Crystal record: LaZrPO6 (P312)

LaZrPO6 was derived from LaZrSbO6 (P312; itself a constructed crystal) by replacing Sb by P.

How was it computed?
Our DFT code relaxed the cell in r2SCAN, with our DFT code's soft PAW datasets, plane waves to 500 eV, Gaussian smearing of 0.02 eV. That geometry also served for the hybrid HSE06 (VASP). A copy was also relaxed with PBEsol (our DFT code).

Computing times, on virtual CPUs of a shared AMD EPYC server
Method | k-points | One run
r2SCAN (our DFT code) | 5×5×5 | 24 s on 1 CPU
PBEsol (our DFT code) | 5×5×5 | 16 s on 1 CPU
r2SCAN+D3(BJ)-ATM (our DFT code) | 5×5×5 | 38 s on 1 CPU
HLE17 (VASP) | 5×5×5 | not given
DD-RSH-CAM (VASP) | 3×3×3 | not given
HSE06 (VASP) | 3×3×3 | not given
RPA@r2SCAN (VASP) | n/a | not given
HSE06+BSE (VASP) | 5×5×5 | not given
One run is the wall time to compute the 9-atom cell from scratch, at fixed geometry with those k-points, plus any analysis of its bands, orbitals and charges, which differs between methods. One run of DD-RSH-CAM (VASP) leaves out the run for its permittivity. The time of a method with +BSE in its name includes its semilocal bands and screening, but not the run whose gap it borrows. The RPA's time for a cell covers about twenty starts of its program, on the primitive cell and several k-meshes, which count as one run.

The formation energy's elemental references include orthorhombic P.

What does the calculation predict?
Property | Method and value
Band gap (eV) | r2SCAN gives 3.54, HSE06 gives 4.71, PBEsol gives 2.99
Formation energy (eV/atom) | r2SCAN gives −3.065, PBEsol gives −2.921
Volume per atom (Å³) | r2SCAN gives 12.77, PBEsol gives 12.61
Mean static permittivity | r2SCAN gives 22.0, PBEsol gives 23.4
Bulk modulus (GPa) | PBEsol gives 159

In r2SCAN the gap is direct; the valence edge is mainly O p. The hybrid DD-RSH-CAM in the program VASP disagrees on the band gap, giving 6.22 eV. Excitons were added by the Bethe-Salpeter equation (HSE06+BSE, in VASP), on r2SCAN bands moved rigidly to the gap of HSE06. The equation's k-mesh and limited bands can put its refractive index 5% off, or 10% near the absorption edge. HSE06's gap is often 1 to 3 eV too narrow in a wide-gap crystal, and about 1 eV in a thin film, which puts the excitons too low by as much, and an index up to 15% too high. In HSE06+BSE, the mean refractive index at 589 nm is 1.99.

What is known of its stability?
At 0 K, r2SCAN finds no imaginary vibration at the zone centre, though the machine-learned potential MACE-MPA-0 finds a vibration that is very soft or unstable. The RPA's numerical error is about 5 meV per atom in a crystal with a clear gap and 15 in one without, or at times three times that, so it doesn't resolve smaller differences. In RPA@r2SCAN (VASP), at the r2SCAN geometry, this crystal's formation energy from the elements is −3.008 eV/atom.

Where are the atoms?
data_LaZrPO6
_symmetry_space_group_name_H-M 'P312'
_symmetry_Int_Tables_number 149
_cell_length_a 5.121
_cell_length_b 5.121
_cell_length_c 5.059
_cell_angle_alpha 90
_cell_angle_beta 90
_cell_angle_gamma 120
loop_
_atom_site_label
_atom_site_fract_x
_atom_site_fract_y
_atom_site_fract_z
O1 0.3993 0.0515 0.3021
Zr1 0.3333 0.6667 0.5
P1 0.6667 0.3333 0.5
La1 0 0 0